Relaxed structures: ScZrTi2Sb2

In ScZrTi2Sb2, every Sb atom was replaced by P, As or Bi. Each began in the structure of ScZrTi2Sb2, and the atoms and the lattice relaxed within its symmetry.

ScZrTi2Sb2 (I4mm), relaxed in TM (VASP):
{"group": "I4mm", "cell": {"a": 3.97, "c": 15.464}, "sites": [["Sb", "2a", 0, 0, 0.5464], ["Sb", "2a", 0, 0, 0.8089], ["Sc", "2a", 0, 0, 0.9989], ["Ti", "4b", 0, 0.5, 0.1781], ["Zr", "2a", 0, 0, 0.3554]]}

ScZrTi2Sb2 (I4mm), relaxed in HSE06 (our DFT code):
{"group": "I4mm", "cell": {"a": 3.974, "c": 15.555}, "sites": [["Sb", "2a", 0, 0, 0.5469], ["Sb", "2a", 0, 0, 0.8082], ["Sc", "2a", 0, 0, 0.9986], ["Ti", "4b", 0, 0.5, 0.178], ["Zr", "2a", 0, 0, 0.3561]]}

ScZrTi2Sb2 (I4mm), relaxed in LDA (CP2K):
{"group": "I4mm", "cell": {"a": 3.914, "c": 15.336}, "sites": [["Sb", "2a", 0, 0, 0.5457], ["Sb", "2a", 0, 0, 0.8096], ["Sc", "2a", 0, 0, 0.999], ["Ti", "4b", 0, 0.5, 0.1778], ["Zr", "2a", 0, 0, 0.3557]]}

ScZrTi2P2 (I4mm), relaxed in TM (VASP):
{"group": "I4mm", "cell": {"a": 3.692, "c": 14.33}, "sites": [["P", "2a", 0, 0, 0.5485], ["P", "2a", 0, 0, 0.8067], ["Sc", "2a", 0, 0, 0.9985], ["Ti", "4b", 0, 0.5, 0.1779], ["Zr", "2a", 0, 0, 0.3561]]}

ScZrTi2P2 (I4mm), relaxed in LDA (CP2K):
{"group": "I4mm", "cell": {"a": 3.631, "c": 14.198}, "sites": [["P", "2a", 0, 0, 0.5474], ["P", "2a", 0, 0, 0.808], ["Sc", "2a", 0, 0, 0.9984], ["Ti", "4b", 0, 0.5, 0.1776], ["Zr", "2a", 0, 0, 0.3566]]}

ScZrTi2As2 (I4mm), relaxed in PBEsol (our DFT code):
{"group": "I4mm", "cell": {"a": 3.75, "c": 14.687}, "sites": [["As", "2a", 0, 0, 0.5472], ["As", "2a", 0, 0, 0.8083], ["Sc", "2a", 0, 0, 0.9985], ["Ti", "4b", 0, 0.5, 0.1778], ["Zr", "2a", 0, 0, 0.3562]]}

ScZrTi2As2 (I4mm), relaxed in TM (VASP):
{"group": "I4mm", "cell": {"a": 3.774, "c": 14.734}, "sites": [["As", "2a", 0, 0, 0.5475], ["As", "2a", 0, 0, 0.8077], ["Sc", "2a", 0, 0, 0.9984], ["Ti", "4b", 0, 0.5, 0.1779], ["Zr", "2a", 0, 0, 0.3562]]}

ScZrTi2As2 (I4mm), relaxed in HSE06 (our DFT code):
{"group": "I4mm", "cell": {"a": 3.775, "c": 14.797}, "sites": [["As", "2a", 0, 0, 0.5479], ["As", "2a", 0, 0, 0.8072], ["Sc", "2a", 0, 0, 0.9983], ["Ti", "4b", 0, 0.5, 0.1778], ["Zr", "2a", 0, 0, 0.3567]]}

ScZrTi2As2 (I4mm), relaxed in LDA (CP2K):
{"group": "I4mm", "cell": {"a": 3.712, "c": 14.579}, "sites": [["As", "2a", 0, 0, 0.5469], ["As", "2a", 0, 0, 0.8086], ["Sc", "2a", 0, 0, 0.9983], ["Ti", "4b", 0, 0.5, 0.1777], ["Zr", "2a", 0, 0, 0.3566]]}

ScZrTi2Bi2 (I4mm), relaxed in PBEsol (our DFT code):
{"group": "I4mm", "cell": {"a": 4.022, "c": 15.762}, "sites": [["Bi", "2a", 0, 0, 0.5454], ["Bi", "2a", 0, 0, 0.8099], ["Sc", "2a", 0, 0, 0.9995], ["Ti", "4b", 0, 0.5, 0.178], ["Zr", "2a", 0, 0, 0.3548]]}

ScZrTi2Bi2 (I4mm), relaxed in TM (VASP):
{"group": "I4mm", "cell": {"a": 4.044, "c": 15.794}, "sites": [["Bi", "2a", 0, 0, 0.5455], ["Bi", "2a", 0, 0, 0.8096], ["Sc", "2a", 0, 0, 0.9995], ["Ti", "4b", 0, 0.5, 0.1782], ["Zr", "2a", 0, 0, 0.3546]]}

ScZrTi2Bi2 (I4mm), relaxed in HSE06 (our DFT code):
{"group": "I4mm", "cell": {"a": 4.03, "c": 15.973}, "sites": [["Bi", "2a", 0, 0, 0.5465], ["Bi", "2a", 0, 0, 0.8085], ["Sc", "2a", 0, 0, 0.9976], ["Ti", "4b", 0, 0.5, 0.1779], ["Zr", "2a", 0, 0, 0.3572]]}

ScZrTi2Bi2 (I4mm), relaxed in LDA (CP2K):
{"group": "I4mm", "cell": {"a": 3.983, "c": 15.656}, "sites": [["Bi", "2a", 0, 0, 0.545], ["Bi", "2a", 0, 0, 0.8103], ["Sc", "2a", 0, 0, 0.9993], ["Ti", "4b", 0, 0.5, 0.1779], ["Zr", "2a", 0, 0, 0.3553]]}

ScZrTi2As2 (I4mm), held on the lattice of ScZrTi2Sb2, relaxed in r2SCAN (our DFT code):
{"group": "I4mm", "cell": {"a": 3.998, "c": 15.55}, "sites": [["As", "2a", 0, 0, 0.5495], ["As", "2a", 0, 0, 0.8059], ["Sc", "2a", 0, 0, 0.0001], ["Ti", "4b", 0, 0.5, 0.1789], ["Zr", "2a", 0, 0, 0.3523]]}

ScZrTi2As2 (I4mm), held on the lattice of ScZrTi2Sb2, relaxed in PBEsol (our DFT code):
{"group": "I4mm", "cell": {"a": 3.951, "c": 15.431}, "sites": [["As", "2a", 0, 0, 0.5496], ["As", "2a", 0, 0, 0.806], ["Sc", "2a", 0, 0, 0], ["Ti", "4b", 0, 0.5, 0.1787], ["Zr", "2a", 0, 0, 0.3526]]}

ScZrTi2As2 (I4mm), held on the lattice of ScZrTi2Sb2, relaxed in TM (VASP):
{"group": "I4mm", "cell": {"a": 3.972, "c": 15.453}, "sites": [["As", "2a", 0, 0, 0.5499], ["As", "2a", 0, 0, 0.8055], ["Sc", "2a", 0, 0, 0.9997], ["Ti", "4b", 0, 0.5, 0.1789], ["Zr", "2a", 0, 0, 0.3527]]}

ScZrTi2As2 (I4mm), held on the lattice of ScZrTi2Sb2, relaxed in HSE06 (our DFT code):
{"group": "I4mm", "cell": {"a": 3.978, "c": 15.527}, "sites": [["As", "2a", 0, 0, 0.5501], ["As", "2a", 0, 0, 0.8047], ["Sc", "2a", 0, 0, 0.9995], ["Ti", "4b", 0, 0.5, 0.1791], ["Zr", "2a", 0, 0, 0.3531]]}

ScZrTi2As2 (I4mm), held on the lattice of ScZrTi2Sb2, relaxed in LDA (CP2K):
{"group": "I4mm", "cell": {"a": 3.916, "c": 15.327}, "sites": [["As", "2a", 0, 0, 0.5493], ["As", "2a", 0, 0, 0.8063], ["Sc", "2a", 0, 0, 0.9999], ["Ti", "4b", 0, 0.5, 0.1785], ["Zr", "2a", 0, 0, 0.3531]]}
